Relaxed surfaces of WMo (Fd-3m)

Miller indices refer to the conventional cell with roughly a = 6.3 Å. A slab's termination, or an adsorbate's site, needn't be the most stable one. Unless it was free, the lattice is the bulk crystal's, which may come from another functional.

A (110) slab (8 Mo and 8 W atoms), relaxed in RPBE:
16
Lattice="4.5058 0 0 0 6.3722 0 0 0 21.4988" pbc="T T F"
Mo 1.126 2.371 7.434
Mo 3.379 4.002 7.434
W 3.379 0.788 7.459
W 1.126 5.584 7.459
Mo 1.126 0.794 9.623
W 3.379 2.387 9.611
W 1.126 3.985 9.611
Mo 3.379 5.579 9.623
W 3.379 0.799 11.888
Mo 1.126 2.393 11.876
Mo 3.379 3.98 11.876
W 1.126 5.573 11.888
W 3.379 2.398 14.04
W 1.126 3.974 14.04
Mo 1.126 0.815 14.065
Mo 3.379 5.557 14.065

A (110) slab with H added as an adsorbate (1 H, 16 Mo and 16 W atoms), relaxed in RPBE with the first 16 atoms held:
33
Lattice="4.5058 6.3722 0 -4.5058 6.3722 0 0 0 21.4988" pbc="T T F"
Mo 1.126 2.371 6.184
Mo -1.126 4.002 6.184
W -3.379 5.584 6.209
W 1.126 5.584 6.209
W -1.126 7.161 6.209
W 3.379 7.161 6.209
Mo 1.126 8.743 6.184
Mo -1.126 10.374 6.184
W -1.126 2.387 8.361
W 1.126 3.985 8.361
Mo -1.126 5.579 8.373
Mo 3.379 5.579 8.373
Mo -3.379 7.166 8.373
Mo 1.126 7.166 8.373
W -1.126 8.759 8.361
W 1.126 10.357 8.361
Mo 1.124 2.389 10.628
Mo -1.123 3.98 10.623
W -3.381 5.575 10.64
W 1.129 5.57 10.637
W -1.125 7.17 10.643
W 3.376 7.173 10.637
Mo 1.128 8.767 10.628
Mo -1.122 10.355 10.618
W -1.115 2.403 12.789
W 1.123 3.978 12.787
Mo -1.117 5.544 12.83
Mo 3.397 5.54 12.811
Mo -3.404 7.19 12.831
Mo 1.171 7.186 12.812
W -1.121 8.758 12.809
W 1.118 10.342 12.79
H -1.768 7.203 13.904

A (110) slab with H added as an adsorbate (1 H, 16 Mo and 16 W atoms), relaxed in RPBE with the first 16 atoms held:
33
Lattice="4.5058 6.3722 0 -4.5058 6.3722 0 0 0 21.4988" pbc="T T F"
Mo 1.126 2.371 6.184
Mo -1.126 4.002 6.184
W -3.379 5.584 6.209
W 1.126 5.584 6.209
W -1.126 7.161 6.209
W 3.379 7.161 6.209
Mo 1.126 8.743 6.184
Mo -1.126 10.374 6.184
W -1.126 2.387 8.361
W 1.126 3.985 8.361
Mo -1.126 5.579 8.373
Mo 3.379 5.579 8.373
Mo -3.379 7.166 8.373
Mo 1.126 7.166 8.373
W -1.126 8.759 8.361
W 1.126 10.357 8.361
Mo 1.124 2.394 10.627
Mo -1.13 3.98 10.624
W -3.377 5.575 10.636
W 1.124 5.571 10.639
W -1.123 7.168 10.633
W 3.382 7.173 10.637
Mo 1.128 8.761 10.628
Mo -1.123 10.355 10.63
W -1.118 2.391 12.789
W 1.104 3.975 12.8
Mo -1.117 5.571 12.814
Mo 3.401 5.572 12.835
Mo -3.387 7.175 12.815
Mo 1.116 7.196 12.816
W -1.113 8.777 12.812
W 1.154 10.351 12.788
H 2.667 3.936 13.925

A (110) slab with H added as an adsorbate (1 H, 16 Mo and 16 W atoms), relaxed in RPBE with the first 16 atoms held:
33
Lattice="4.5058 6.3722 0 -4.5058 6.3722 0 0 0 21.4988" pbc="T T F"
Mo 1.126 2.371 6.184
Mo -1.126 4.002 6.184
W -3.379 5.584 6.209
W 1.126 5.584 6.209
W -1.126 7.161 6.209
W 3.379 7.161 6.209
Mo 1.126 8.743 6.184
Mo -1.126 10.374 6.184
W -1.126 2.387 8.361
W 1.126 3.985 8.361
Mo -1.126 5.579 8.373
Mo 3.379 5.579 8.373
Mo -3.379 7.166 8.373
Mo 1.126 7.166 8.373
W -1.126 8.759 8.361
W 1.126 10.357 8.361
Mo 1.127 2.393 10.635
Mo -1.125 3.983 10.629
W -3.377 5.57 10.631
W 1.119 5.577 10.634
W -1.119 7.167 10.634
W 3.377 7.174 10.631
Mo 1.125 8.762 10.629
Mo -1.127 10.351 10.635
W -1.135 2.392 12.786
W 1.115 3.936 12.827
Mo -1.112 5.561 12.809
Mo 3.406 5.596 12.799
Mo -3.406 7.149 12.799
Mo 1.112 7.183 12.809
W -1.115 8.809 12.827
W 1.135 10.353 12.786
H 2.253 3.186 14.161

A (110) slab with N added as an adsorbate (16 Mo, 1 N and 16 W atoms), relaxed in RPBE with the first 16 atoms held:
33
Lattice="4.5058 6.3722 0 -4.5058 6.3722 0 0 0 21.4988" pbc="T T F"
Mo 1.126 2.371 6.184
Mo -1.126 4.002 6.184
W -3.379 5.584 6.209
W 1.126 5.584 6.209
W -1.126 7.161 6.209
W 3.379 7.161 6.209
Mo 1.126 8.743 6.184
Mo -1.126 10.374 6.184
W -1.126 2.387 8.361
W 1.126 3.985 8.361
Mo -1.126 5.579 8.373
Mo 3.379 5.579 8.373
Mo -3.379 7.166 8.373
Mo 1.126 7.166 8.373
W -1.126 8.759 8.361
W 1.126 10.357 8.361
Mo 1.126 2.361 10.595
Mo -1.117 3.977 10.647
W 1.126 5.574 10.623
Mo 1.126 8.789 10.598
Mo -1.136 10.349 10.647
W -3.379 5.572 10.654
W -1.116 7.171 10.652
W 3.369 7.171 10.652
W -1.131 2.402 12.777
W 1.126 3.995 12.836
Mo -3.379 7.179 12.808
W -1.122 8.774 12.777
W 1.126 10.361 12.793
Mo -1.143 5.572 12.868
Mo 3.396 5.572 12.868
Mo 1.126 7.185 12.853
N 1.126 5.571 13.974

A (110) slab with N added as an adsorbate (16 Mo, 1 N and 16 W atoms), relaxed in RPBE with the first 16 atoms held:
33
Lattice="4.5058 6.3722 0 -4.5058 6.3722 0 0 0 21.4988" pbc="T T F"
Mo 1.126 2.371 6.184
Mo -1.126 4.002 6.184
W -3.379 5.584 6.209
W 1.126 5.584 6.209
W -1.126 7.161 6.209
W 3.379 7.161 6.209
Mo 1.126 8.743 6.184
Mo -1.126 10.374 6.184
W -1.126 2.387 8.361
W 1.126 3.985 8.361
Mo -1.126 5.579 8.373
Mo 3.379 5.579 8.373
Mo -3.379 7.166 8.373
Mo 1.126 7.166 8.373
W -1.126 8.759 8.361
W 1.126 10.357 8.361
Mo 1.122 2.385 10.64
Mo -1.125 3.982 10.629
W -3.374 5.581 10.647
W 1.124 5.578 10.645
W -1.118 7.18 10.616
W 3.389 7.159 10.616
Mo 1.136 8.759 10.642
Mo -1.13 10.349 10.622
W 1.231 3.979 12.775
Mo 3.393 5.592 12.817
Mo -3.387 7.195 12.8
Mo 1.113 7.17 12.797
W -1.117 8.746 12.796
W 1.047 10.356 12.834
W -1.121 2.443 12.866
Mo -1.115 5.536 12.881
N -1.753 3.961 13.969
